Relaxed structures from a DFT study of interstitial H in amorphous Ga-Zn oxide (Ga:Zn = 5:1)

They can include metastable forms and reference structures, such as a clean host or a free molecule. Learned potentials proposed many of the starting structures, and made any amorphous part.

A periodic cell (Ga60HO102Zn12, charge -1), relaxed in HSE06:
175
Lattice="12.78 0 0 0 12.78 0 0 0 12.78" pbc="T T T"
O 12.092 0.098 0.05
O 12.112 5.337 0.094
Zn 9.508 3.921 0.215
Ga 9.991 8.695 0.242
Ga 0.941 6.17 0.258
O 6.764 5.253 0.44
O 1.782 4.532 0.48
Ga 7.21 9.28 0.642
O 10.805 10.389 0.595
O 4.998 2.216 0.72
O 8.258 2.431 0.818
O 8.38 7.835 0.807
O 10.978 2.714 0.899
Ga 0.058 3.489 0.875
O 0.702 9.505 0.874
O 2.267 12.591 0.939
Zn 4.894 4.305 1.27
Ga 7.964 6.182 1.438
Ga 8.064 12.382 1.364
Ga 0.564 0.186 1.474
Zn 4.044 0.569 1.507
Ga 6.608 2.212 1.602
O 9.546 5.315 1.574
Ga 4.585 7.549 1.557
O 11.003 8.242 1.8
O 7.82 10.621 1.827
O 1.276 6.785 1.97
O 6.128 8.415 2.052
O 9.527 0.281 2.225
O 0.801 1.948 2.16
O 4.331 5.917 2.218
Ga 1.51 8.614 2.216
O 3.346 8.811 2.2
Ga 11.719 9.985 2.241
O 6.735 0.517 2.272
Ga 9.694 2.16 2.275
Zn 10.78 6.471 2.377
O 12.662 4.378 2.601
O 12.391 11.882 2.627
O 6.039 3.501 2.76
O 4.529 11.989 2.925
O 3.805 1.832 3.227
Ga 1.396 5.364 3.165
O 7.267 6.217 3.152
O 8.759 3.324 3.477
O 0.321 9.231 3.451
Ga 8.566 10.427 3.494
O 10.362 10.648 3.488
Ga 10.863 12.521 3.545
O 11.053 1.702 3.591
Ga 2.055 1.977 3.591
Ga 12.262 3.015 3.849
O 2.769 4.347 3.828
Ga 6.763 7.935 3.808
Ga 7.138 4.516 3.872
Ga 5.977 12.71 3.932
Ga 3.863 9.056 3.992
O 8.465 8.699 4.095
Zn 4.206 5.751 4.181
O 10.72 6.649 4.333
Ga 3.303 12.036 4.28
Ga 4.878 2.764 4.428
O 7.49 11.648 4.435
O 1.794 0.295 4.469
O 5.555 9.355 4.531
O 3.278 7.428 4.595
O 2.693 10.325 4.603
O 6.366 1.618 4.788
O 0.995 2.789 4.86
O 0.855 5.678 4.917
O 5.482 4.472 4.965
O 11.259 3.973 5.144
Ga 0.947 9.825 5.062
Ga 9.459 3.683 5.166
Ga 9.876 8.062 5.157
Ga 11.88 5.693 5.362
O 10.448 12.482 5.418
O 8.096 4.866 5.466
O 6.347 7.277 5.534
O 4.603 12.582 5.462
Ga 2.078 4.214 5.683
O 0.155 11.226 5.855
O 3.696 2.612 5.988
O 11.269 8.943 5.982
Ga 0.863 0.1 6.127
O 9.085 2.19 6.155
O 1.197 8.37 6.199
Ga 7.621 11.426 6.248
Ga 7.289 1.677 6.415
Ga 2.724 7.248 6.418
Ga 5.664 8.863 6.415
Zn 10.99 10.858 6.438
O 3.288 5.484 6.461
Ga 7.506 6.237 6.528
Ga 10.487 1.062 6.608
O 8.975 10.279 6.604
O 8.95 7.434 6.665
Ga 3.932 0.94 6.769
O 12.368 1.347 6.81
Zn 4.994 4.412 6.974
O 6.127 10.599 6.953
O 11.976 6.287 7.09
Ga 12.435 8.055 7.133
O 3.99 8.474 7.094
H 9.833 4.819 7.164
O 2.299 0.108 7.273
O 7.304 0.079 7.294
O 6.294 2.807 7.373
O 1.343 4.009 7.395
Ga 8.501 8.904 7.732
O 6.313 5.74 7.851
Ga 0.088 2.735 7.993
O 6.76 8.404 8.025
Ga 10.888 5.33 8.302
O 11.753 11.421 8.294
O 4.576 0.312 8.402
O 9.945 0.929 8.357
Ga 5.788 11.654 8.458
O 2.05 7.468 8.597
O 11.36 3.521 8.659
Ga 3.254 9.032 8.723
O 1.862 10.341 8.653
Ga 2.607 3.749 8.823
O 12.17 8.637 8.823
O 4.43 3.782 8.869
Ga 2.909 11.993 8.892
Ga 5.937 7.118 9.022
O 1.486 2.278 9.105
Ga 6.214 3.033 9.17
O 9.594 6.432 9.191
Ga 0.119 10.295 9.151
O 4.285 10.666 9.181
Zn 9.689 2.668 9.321
O 9.215 9.42 9.299
O 7.991 3.752 9.434
Ga 11.024 12.685 9.38
Ga 1.157 6.5 9.847
O 4.536 8.03 9.843
Zn 10.542 8.112 9.791
O 12.155 5.954 9.854
O 6.977 11.426 9.973
Ga 8.382 5.396 10.113
O 2.116 4.935 10.204
O 12.223 0.896 10.309
O 6.783 6.338 10.505
Ga 8.64 10.658 10.528
O 2.106 12.575 10.451
O 6.327 1.966 10.642
Ga 1.29 1.459 10.745
O 10.189 11.714 10.749
O 12.775 10.327 11.034
O 9.786 2.012 11.175
O 2.889 2.333 11.358
O 9.593 5.017 11.448
Ga 11.158 5.97 11.443
Ga 4.505 8.951 11.457
Zn 7.969 1.617 11.636
Zn 4.684 1.71 11.609
O 1.25 7.334 11.623
O 10.843 7.777 11.659
O 2.889 9.787 11.665
Ga 6.163 11.707 11.652
Ga 2.751 4.086 11.752
Ga 11.42 1.646 11.936
Ga 5.688 5.93 11.937
Ga 1.163 9.196 11.947
O 0.263 2.562 12.034
Ga 11.507 11.333 12.032
O 4.445 4.634 12.093
O 8.541 9.717 12.063
Zn 2.863 11.768 12.059
O 4.658 12.555 12.109
O 5.848 9.948 12.255
O 7.643 12.567 12.381
O 4.736 7.441 12.507

A periodic cell (Ga60HO102Zn12, charge +1), relaxed in r2SCAN:
175
Lattice="12.78 0 0 0 12.78 0 0 0 12.78" pbc="T T T"
O 12.016 0.131 0.029
Zn 8.749 4.081 0.035
O 12.182 5.32 0.22
Ga 1.028 6.141 0.316
Ga 10.012 8.686 0.265
O 7.074 5.215 0.367
O 1.889 4.49 0.502
O 10.788 10.384 0.623
O 4.898 2.171 0.749
Ga 7.217 9.259 0.663
O 8.189 2.401 0.805
Ga 0.239 3.427 0.941
O 8.438 7.865 0.915
O 0.715 9.546 0.918
O 2.236 12.566 0.902
O 10.953 2.938 1.091
H 10.677 3.889 1.148
Ga 0.538 0.152 1.437
Zn 4.626 4.166 1.386
Ga 8.045 12.356 1.367
Zn 3.997 0.505 1.523
O 9.657 5.271 1.459
Ga 6.525 2.184 1.61
Ga 8.086 6.222 1.554
Ga 4.588 7.513 1.575
O 11.084 8.196 1.779
O 7.8 10.605 1.846
O 1.321 6.778 2.02
O 0.798 1.923 2.137
O 6.142 8.361 2.064
O 9.529 0.285 2.184
Ga 1.526 8.622 2.246
O 3.367 8.798 2.21
O 6.718 0.499 2.276
Ga 9.617 2.151 2.278
O 4.371 5.876 2.253
Zn 10.947 6.4 2.314
Ga 11.739 9.962 2.256
O 12.378 11.882 2.618
O 12.711 4.375 2.659
O 5.987 3.505 2.753
O 4.502 11.966 2.948
O 3.771 1.836 3.227
O 7.325 6.185 3.209
Ga 1.423 5.398 3.262
O 8.691 3.329 3.433
O 0.317 9.203 3.483
Ga 8.558 10.412 3.512
O 10.36 10.628 3.488
Ga 10.847 12.509 3.538
O 10.996 1.716 3.62
Ga 2.023 1.92 3.617
Ga 6.748 7.924 3.825
Ga 12.232 3.012 3.894
O 2.801 4.358 3.879
Ga 7.098 4.488 3.912
Ga 5.959 12.696 3.943
Ga 3.858 9.026 4.018
O 8.453 8.677 4.098
Zn 4.239 5.767 4.235
O 10.735 6.593 4.282
Ga 3.289 11.998 4.324
Ga 4.839 2.755 4.446
O 7.485 11.65 4.444
O 1.762 0.249 4.475
O 5.555 9.35 4.545
O 3.236 7.398 4.611
O 2.687 10.287 4.656
O 6.349 1.623 4.777
O 0.979 2.764 4.878
O 5.487 4.451 5.005
O 0.858 5.669 5.005
Ga 9.43 3.591 5.095
Ga 9.873 8.001 5.111
Ga 0.938 9.782 5.102
O 11.215 3.943 5.222
Ga 11.868 5.663 5.365
O 10.419 12.455 5.404
O 8.134 4.813 5.528
O 6.272 7.215 5.516
O 4.587 12.595 5.489
Ga 2.112 4.159 5.723
O 0.122 11.189 5.866
O 3.634 2.622 6.005
O 11.242 8.894 5.974
Ga 0.841 0.057 6.14
O 9.05 2.17 6.174
O 1.161 8.32 6.242
Ga 7.602 11.41 6.259
Ga 7.246 1.651 6.422
Ga 5.642 8.843 6.428
Zn 10.964 10.82 6.41
O 3.293 5.456 6.53
Ga 7.467 6.219 6.513
Ga 2.702 7.216 6.455
Ga 10.455 1.027 6.597
O 8.933 7.389 6.624
O 8.972 10.272 6.606
Ga 3.914 0.95 6.806
O 12.338 1.309 6.812
Zn 4.991 4.41 7.016
O 6.106 10.581 6.96
O 11.846 6.238 7.114
Ga 12.38 8.016 7.145
O 3.969 8.456 7.105
O 2.271 0.109 7.295
O 7.278 0.061 7.322
O 6.205 2.749 7.374
O 1.282 4.036 7.412
Ga 8.5 8.87 7.696
O 6.33 5.694 7.877
Ga 0.059 2.705 7.957
O 6.758 8.354 7.998
O 11.727 11.328 8.291
O 4.556 0.321 8.44
O 9.929 0.89 8.355
O 11.225 3.54 8.444
Ga 5.777 11.656 8.458
Ga 11.206 5.363 8.601
O 2.057 7.463 8.636
Ga 3.262 9.029 8.745
O 1.84 10.314 8.668
Ga 2.584 3.773 8.816
O 4.409 3.771 8.915
O 12.155 8.532 8.871
Ga 2.885 11.972 8.899
O 9.664 6.301 9.041
Ga 5.936 7.088 9.038
O 1.437 2.322 9.129
Ga 6.167 2.976 9.176
Ga 0.099 10.217 9.17
O 4.274 10.66 9.188
Zn 9.617 2.605 9.28
O 9.186 9.338 9.3
Ga 11.02 12.62 9.348
O 7.972 3.697 9.373
Zn 10.496 8.056 9.816
O 4.543 8.002 9.857
Ga 8.399 5.354 10
Ga 1.254 6.531 9.951
O 6.97 11.391 9.972
O 12.262 5.866 10.052
O 12.22 0.918 10.213
O 2.187 4.949 10.242
O 6.837 6.306 10.502
Ga 8.623 10.606 10.521
O 2.083 12.556 10.464
Ga 1.313 1.449 10.745
O 6.321 1.94 10.67
O 10.168 11.691 10.739
O 12.75 10.296 11.059
O 9.764 2.011 11.169
O 2.894 2.313 11.373
O 9.613 4.931 11.353
Ga 4.521 8.884 11.488
Zn 7.97 1.501 11.595
Zn 4.674 1.646 11.618
Ga 11.144 5.904 11.629
Ga 6.147 11.652 11.65
Ga 2.864 4.078 11.738
O 1.303 7.335 11.702
O 10.793 7.702 11.669
O 2.908 9.75 11.674
Ga 11.426 1.628 11.79
Ga 5.813 5.864 11.999
Ga 1.172 9.212 11.993
Ga 11.467 11.319 12.042
Zn 2.865 11.723 12.046
O 0.224 2.554 12.057
O 8.544 9.664 12.06
O 4.651 12.515 12.126
O 4.559 4.573 12.18
O 5.844 9.906 12.284
O 7.639 12.512 12.376
O 4.81 7.364 12.527

A periodic cell (Ga60HO102Zn12, charge +1), relaxed in HSE06:
175
Lattice="12.78 0 0 0 12.78 0 0 0 12.78" pbc="T T T"
O 12.019 0.116 0.016
Zn 8.752 4.107 0.074
O 12.177 5.31 0.206
Ga 1.012 6.134 0.322
Ga 10.012 8.691 0.262
O 7.07 5.24 0.367
O 1.873 4.487 0.486
O 10.806 10.377 0.606
Ga 7.219 9.273 0.668
O 4.907 2.167 0.753
O 8.183 2.408 0.802
Ga 0.233 3.42 0.933
O 8.437 7.883 0.923
O 0.724 9.533 0.913
O 2.234 12.565 0.897
O 10.94 2.965 1.107
H 10.685 3.915 1.181
Ga 0.536 0.15 1.424
Zn 4.637 4.17 1.387
Ga 8.046 12.363 1.371
Zn 3.984 0.518 1.529
O 9.635 5.297 1.488
Ga 6.527 2.182 1.618
Ga 8.064 6.247 1.557
Ga 4.595 7.518 1.575
O 11.081 8.214 1.778
O 7.803 10.616 1.849
O 1.315 6.77 2.022
O 0.799 1.913 2.129
O 6.144 8.367 2.07
O 9.528 0.296 2.18
O 4.376 5.884 2.248
Ga 1.522 8.612 2.243
O 3.362 8.781 2.217
O 6.727 0.502 2.286
Ga 9.615 2.158 2.277
Zn 10.899 6.441 2.348
Ga 11.739 9.972 2.251
O 12.719 4.358 2.649
O 12.373 11.887 2.605
O 5.992 3.505 2.75
O 4.5 11.985 2.953
O 3.757 1.854 3.231
O 7.31 6.193 3.212
Ga 1.405 5.39 3.261
O 8.68 3.324 3.433
O 0.325 9.216 3.476
Ga 8.559 10.415 3.511
O 10.354 10.642 3.471
Ga 10.847 12.516 3.527
O 10.996 1.719 3.612
Ga 2.01 1.911 3.616
Ga 6.749 7.934 3.832
Ga 12.225 3.015 3.889
O 2.789 4.372 3.884
Ga 7.089 4.494 3.908
Ga 5.96 12.694 3.945
Ga 3.855 9.023 4.017
O 8.453 8.686 4.107
Zn 4.228 5.76 4.224
O 10.723 6.606 4.306
Ga 3.291 11.996 4.326
O 7.479 11.641 4.447
O 1.768 0.248 4.486
Ga 4.832 2.746 4.458
O 3.245 7.4 4.619
O 5.546 9.343 4.551
O 2.689 10.286 4.647
O 6.339 1.615 4.783
O 0.974 2.772 4.864
O 5.48 4.444 4.997
O 0.836 5.66 4.997
Ga 9.415 3.588 5.09
Ga 9.859 8.007 5.137
Ga 0.946 9.776 5.099
O 11.196 3.95 5.201
Ga 11.854 5.659 5.37
O 10.441 12.457 5.397
O 8.127 4.817 5.519
O 6.282 7.227 5.521
O 4.584 12.589 5.488
Ga 2.103 4.167 5.716
O 0.139 11.179 5.872
O 3.64 2.609 6.009
O 11.238 8.892 5.98
Ga 0.845 0.048 6.147
O 9.051 2.161 6.162
O 1.16 8.312 6.24
Ga 7.599 11.403 6.259
Ga 7.248 1.645 6.421
Ga 2.709 7.22 6.45
Ga 5.636 8.84 6.432
Zn 10.971 10.819 6.41
O 3.278 5.458 6.532
Ga 7.461 6.218 6.511
Ga 10.463 1.029 6.585
O 8.921 7.39 6.64
O 8.965 10.268 6.613
Ga 3.911 0.937 6.803
O 12.346 1.309 6.806
Zn 4.987 4.405 7.013
O 6.112 10.572 6.969
O 11.844 6.238 7.114
Ga 12.38 8.013 7.141
O 3.966 8.455 7.111
O 2.272 0.106 7.3
O 7.284 0.056 7.31
O 6.226 2.752 7.375
O 1.293 4.017 7.406
Ga 8.486 8.874 7.703
O 6.32 5.702 7.869
Ga 0.065 2.7 7.953
O 6.751 8.351 8.001
O 9.948 0.891 8.343
O 11.734 11.322 8.291
O 4.559 0.302 8.427
O 11.242 3.545 8.443
Ga 5.774 11.641 8.463
Ga 11.22 5.363 8.605
O 2.056 7.474 8.658
Ga 3.262 9.026 8.749
O 1.845 10.314 8.675
Ga 2.587 3.769 8.814
O 4.409 3.756 8.902
O 12.148 8.538 8.858
Ga 2.89 11.966 8.898
Ga 5.939 7.085 9.039
O 1.43 2.334 9.136
O 9.677 6.286 9.056
Ga 6.178 2.982 9.171
Ga 0.105 10.211 9.166
O 4.272 10.653 9.186
Zn 9.63 2.605 9.277
O 9.171 9.325 9.306
Ga 11.023 12.614 9.338
O 7.982 3.701 9.368
Zn 10.497 8.052 9.812
O 4.553 8.004 9.861
Ga 8.406 5.347 10.01
Ga 1.263 6.529 9.963
O 6.973 11.387 9.975
O 12.269 5.871 10.054
O 12.233 0.895 10.204
O 2.198 4.95 10.235
O 6.833 6.287 10.495
Ga 8.626 10.6 10.52
O 2.099 12.563 10.46
Ga 1.325 1.449 10.741
O 6.328 1.961 10.669
O 10.178 11.676 10.724
O 12.762 10.284 11.053
O 9.778 1.988 11.158
O 2.899 2.322 11.365
O 9.608 4.929 11.367
Ga 4.527 8.885 11.488
Zn 7.975 1.506 11.601
Zn 4.683 1.649 11.621
Ga 11.141 5.901 11.624
Ga 2.864 4.082 11.736
O 1.3 7.327 11.712
O 10.775 7.693 11.67
O 2.914 9.743 11.68
Ga 6.157 11.651 11.652
Ga 11.437 1.602 11.767
Ga 5.809 5.868 11.996
Ga 1.182 9.204 11.992
Ga 11.477 11.308 12.025
Zn 2.879 11.724 12.043
O 0.221 2.53 12.062
O 8.546 9.674 12.066
O 4.662 12.514 12.109
O 4.55 4.588 12.187
O 5.852 9.907 12.28
O 7.637 12.515 12.383
O 4.824 7.372 12.531

A periodic cell (Ga60HO102Zn12, charge +1), relaxed in r2SCAN:
175
Lattice="12.78 0 0 0 12.78 0 0 0 12.78" pbc="T T T"
Zn 9.479 3.86 0.145
O 12.148 5.347 0.186
Ga 9.951 8.719 0.221
Ga 1.006 6.119 0.422
O 6.74 5.233 0.502
O 1.784 4.433 0.554
Ga 7.174 9.225 0.648
O 10.719 10.431 0.594
O 4.923 2.238 0.755
O 8.21 2.439 0.835
O 0.671 9.607 0.844
O 10.938 2.64 0.859
Ga 0.1 3.387 0.868
O 8.394 7.808 0.878
O 2.245 12.566 0.959
Zn 4.798 4.325 1.328
Ga 0.524 0.124 1.442
Ga 7.986 12.34 1.397
Zn 4.063 0.495 1.512
Ga 8 6.124 1.461
Ga 4.505 7.549 1.516
Ga 6.542 2.249 1.623
O 9.619 5.267 1.581
O 11.04 8.278 1.734
O 7.749 10.57 1.845
O 6.079 8.322 2.05
O 0.738 1.918 2.139
O 3.983 5.942 2.148
O 1.324 6.826 2.085
O 9.469 0.241 2.235
Ga 9.659 2.103 2.233
Ga 1.455 8.688 2.175
O 3.313 8.852 2.188
Ga 11.668 10.026 2.235
O 6.662 0.531 2.264
H 11.329 4.401 2.273
Zn 10.742 6.581 2.359
O 12.253 4.257 2.562
O 12.328 11.885 2.629
O 5.977 3.56 2.799
O 4.505 11.932 2.958
O 3.79 1.787 3.241
O 7.29 6.155 3.18
Ga 2.45 5.932 3.374
O 0.28 9.258 3.444
Ga 2.033 1.825 3.527
O 8.756 3.299 3.454
Ga 8.509 10.389 3.513
O 10.307 10.617 3.502
O 10.982 1.676 3.64
Ga 10.793 12.494 3.563
Ga 6.744 7.871 3.785
Ga 12.268 2.916 3.912
Ga 7.216 4.456 3.931
Ga 3.837 9.015 3.976
Ga 5.921 12.757 3.953
O 3.253 4.39 4.108
O 8.428 8.641 4.101
O 10.817 6.624 4.3
Ga 3.288 11.967 4.323
Ga 4.764 2.934 4.375
O 7.439 11.645 4.421
O 1.743 0.203 4.456
O 3.253 7.309 4.53
O 5.535 9.27 4.545
O 1.095 2.815 4.75
O 2.682 10.248 4.674
O 6.297 1.659 4.787
O 1.081 5.603 4.805
Ga 9.547 3.607 5.097
Zn 4.631 5.953 5.056
Ga 9.857 7.97 5.129
Ga 0.912 9.778 5.073
O 11.34 3.953 5.221
O 5.744 4.381 5.18
Ga 12.094 5.665 5.207
O 10.389 12.443 5.429
O 8.323 4.908 5.494
O 6.235 7.14 5.517
O 4.572 12.566 5.498
Ga 2.191 4.167 5.685
O 0.118 11.167 5.888
O 11.205 8.92 5.95
Ga 0.841 0.036 6.137
O 3.713 2.664 6.087
O 9.074 2.197 6.164
O 1.111 8.267 6.179
Ga 7.583 11.424 6.232
Ga 7.259 1.661 6.38
Ga 5.612 8.871 6.432
Zn 10.937 10.826 6.427
Ga 7.499 6.167 6.538
Ga 10.456 1.035 6.597
O 3.377 5.54 6.616
O 8.902 7.409 6.642
O 8.939 10.276 6.589
O 12.351 1.345 6.727
Ga 2.587 7.212 6.681
Ga 3.929 0.954 6.788
O 11.917 6.204 7.006
O 6.09 10.595 6.96
Zn 5.051 4.204 7.127
Ga 12.316 8.009 7.094
O 3.912 8.501 7.055
O 2.274 0.116 7.28
O 7.28 0.068 7.298
O 1.363 4.032 7.375
O 6.313 2.697 7.482
Ga 8.45 8.899 7.687
Ga 0.073 2.743 7.882
O 6.335 5.67 7.881
O 6.711 8.346 7.959
O 11.712 11.354 8.277
O 4.549 0.332 8.436
O 9.934 0.909 8.351
O 11.239 3.557 8.394
Ga 11.211 5.383 8.514
Ga 5.789 11.695 8.454
O 2.059 7.456 8.625
O 1.842 10.319 8.631
Ga 3.291 9.086 8.739
O 12.125 8.549 8.808
Ga 2.602 3.693 8.86
Ga 2.882 11.999 8.896
O 4.43 3.696 8.976
O 9.666 6.28 9.039
Ga 5.943 7.069 9.031
O 1.393 2.287 9.089
Ga 0.093 10.225 9.12
O 4.279 10.685 9.195
Zn 9.645 2.615 9.292
Ga 6.221 2.922 9.27
O 9.122 9.34 9.299
Ga 10.996 12.627 9.362
O 7.99 3.701 9.466
O 4.544 8.018 9.819
Zn 10.471 8.081 9.769
O 12.259 5.911 9.978
Ga 1.27 6.497 9.964
O 6.944 11.418 9.983
Ga 8.422 5.354 10.083
O 2.154 4.905 10.237
O 12.164 0.897 10.267
O 6.835 6.323 10.514
Ga 8.59 10.623 10.528
O 2.058 12.548 10.457
Ga 1.239 1.431 10.723
O 6.317 1.874 10.735
O 10.147 11.672 10.731
O 12.733 10.26 11
O 9.751 2.058 11.176
O 2.859 2.302 11.319
Ga 4.505 8.937 11.445
O 9.622 5.059 11.455
Ga 11.195 6.002 11.573
O 10.814 7.792 11.627
O 2.874 9.766 11.624
Zn 7.973 1.558 11.688
Zn 4.638 1.685 11.658
O 1.287 7.292 11.725
Ga 6.128 11.701 11.669
Ga 2.757 4.04 11.793
Ga 11.384 1.612 11.915
Ga 5.718 5.893 11.943
Ga 1.152 9.18 11.942
O 0.227 2.55 11.989
O 8.489 9.643 12.045
Ga 11.483 11.288 12.004
O 4.44 4.625 12.133
Zn 2.823 11.747 12.067
O 4.621 12.536 12.182
O 5.816 9.938 12.28
O 7.638 12.513 12.396
O 4.752 7.418 12.48
O 12.098 0.059 12.774

A periodic cell (Ga60HO102Zn12, charge +1), relaxed in HSE06:
175
Lattice="12.78 0 0 0 12.78 0 0 0 12.78" pbc="T T T"
Zn 9.485 3.878 0.167
O 12.149 5.348 0.175
Ga 9.951 8.72 0.221
Ga 1.001 6.115 0.421
O 1.776 4.432 0.533
O 6.737 5.253 0.507
O 10.738 10.419 0.58
Ga 7.175 9.235 0.654
O 4.932 2.235 0.761
O 8.206 2.444 0.837
O 0.678 9.591 0.84
O 10.933 2.643 0.856
Ga 0.11 3.377 0.863
O 8.387 7.818 0.877
O 2.238 12.567 0.953
Zn 4.805 4.33 1.333
Ga 0.519 0.124 1.436
Ga 7.984 12.344 1.404
Zn 4.05 0.508 1.516
Ga 7.993 6.14 1.466
Ga 4.508 7.549 1.519
Ga 6.545 2.246 1.632
O 9.613 5.291 1.584
O 11.029 8.285 1.738
O 7.748 10.576 1.85
O 0.742 1.912 2.134
O 1.329 6.824 2.079
O 6.077 8.323 2.057
O 9.466 0.246 2.235
Ga 9.657 2.103 2.23
H 11.338 4.395 2.244
O 3.981 5.948 2.151
Ga 1.455 8.683 2.174
O 3.311 8.843 2.194
Ga 11.664 10.027 2.232
O 6.673 0.535 2.276
Zn 10.737 6.593 2.379
O 12.254 4.25 2.543
O 12.325 11.886 2.622
O 5.979 3.557 2.802
O 4.502 11.953 2.961
O 3.775 1.805 3.243
O 7.287 6.159 3.183
O 8.752 3.302 3.449
Ga 2.447 5.942 3.377
O 0.287 9.267 3.441
Ga 2.022 1.824 3.533
Ga 8.508 10.389 3.514
O 10.301 10.626 3.488
O 10.985 1.681 3.626
Ga 10.794 12.497 3.554
Ga 6.741 7.874 3.79
Ga 12.259 2.927 3.903
Ga 7.209 4.459 3.928
Ga 3.832 9.009 3.978
Ga 5.922 12.756 3.955
O 3.249 4.406 4.119
O 8.422 8.646 4.111
O 10.812 6.634 4.316
Ga 3.288 11.969 4.323
Ga 4.762 2.926 4.384
O 7.433 11.634 4.427
O 1.75 0.208 4.469
O 3.244 7.312 4.528
O 5.523 9.261 4.553
O 1.086 2.828 4.736
O 2.683 10.251 4.662
O 6.291 1.651 4.795
O 1.064 5.601 4.798
Ga 9.534 3.605 5.091
Zn 4.616 5.946 5.064
Ga 9.845 7.97 5.144
Ga 0.919 9.776 5.071
O 11.323 3.962 5.202
O 5.739 4.377 5.175
Ga 12.084 5.666 5.213
O 10.415 12.446 5.422
O 8.311 4.904 5.491
O 6.225 7.137 5.511
O 4.569 12.56 5.496
Ga 2.179 4.183 5.677
O 0.134 11.159 5.896
O 11.193 8.916 5.957
Ga 0.844 0.03 6.145
O 9.078 2.187 6.147
O 3.722 2.653 6.085
O 1.107 8.268 6.183
Ga 7.576 11.415 6.234
Ga 7.263 1.654 6.381
Ga 5.601 8.869 6.433
Zn 10.942 10.826 6.428
Ga 7.483 6.164 6.529
Ga 10.466 1.037 6.587
O 3.359 5.551 6.617
O 8.884 7.406 6.645
O 8.931 10.273 6.597
O 12.36 1.346 6.725
Ga 2.582 7.22 6.697
Ga 3.928 0.944 6.784
O 11.917 6.207 7.008
O 6.095 10.585 6.971
Zn 5.054 4.184 7.121
Ga 12.311 8.012 7.091
O 3.905 8.506 7.06
O 2.276 0.116 7.285
O 7.284 0.062 7.29
O 1.374 4.013 7.368
O 6.337 2.697 7.487
Ga 8.436 8.898 7.687
Ga 0.078 2.741 7.878
O 6.325 5.675 7.874
O 6.702 8.336 7.95
O 9.956 0.914 8.34
O 11.718 11.355 8.282
O 4.552 0.318 8.423
O 11.255 3.565 8.393
Ga 11.223 5.385 8.518
Ga 5.787 11.686 8.459
O 2.062 7.463 8.636
O 1.845 10.32 8.645
Ga 3.294 9.091 8.744
O 12.118 8.559 8.798
Ga 2.604 3.689 8.858
Ga 2.886 11.998 8.896
O 4.43 3.679 8.964
O 9.678 6.271 9.049
Ga 5.943 7.065 9.03
O 1.384 2.3 9.097
Ga 0.096 10.225 9.121
O 4.277 10.684 9.194
Zn 9.657 2.616 9.293
Ga 6.233 2.927 9.268
O 9.1 9.324 9.303
Ga 10.999 12.628 9.36
O 7.998 3.706 9.464
O 4.552 8.023 9.822
Zn 10.469 8.082 9.765
O 12.267 5.917 9.979
Ga 1.278 6.496 9.971
O 6.945 11.415 9.988
Ga 8.429 5.352 10.087
O 2.167 4.908 10.229
O 12.172 0.876 10.277
O 6.83 6.308 10.507
Ga 8.591 10.615 10.527
O 2.073 12.558 10.454
Ga 1.245 1.432 10.721
O 6.322 1.893 10.736
O 10.152 11.655 10.717
O 12.742 10.256 10.999
O 9.759 2.032 11.165
O 2.864 2.311 11.311
Ga 4.509 8.934 11.449
O 9.628 5.05 11.453
Ga 11.193 6.002 11.569
O 10.796 7.784 11.627
O 2.88 9.76 11.629
Zn 7.976 1.559 11.694
Zn 4.645 1.685 11.662
O 1.288 7.29 11.727
Ga 6.135 11.697 11.674
Ga 2.765 4.044 11.785
Ga 11.385 1.604 11.915
Ga 5.718 5.898 11.945
Ga 1.159 9.177 11.941
O 0.229 2.531 11.995
Ga 11.487 11.286 11.994
O 4.439 4.636 12.138
O 8.49 9.654 12.053
Zn 2.834 11.749 12.065
O 4.63 12.534 12.174
O 5.823 9.934 12.277
O 7.632 12.516 12.408
O 4.759 7.422 12.485
O 12.086 0.053 12.778
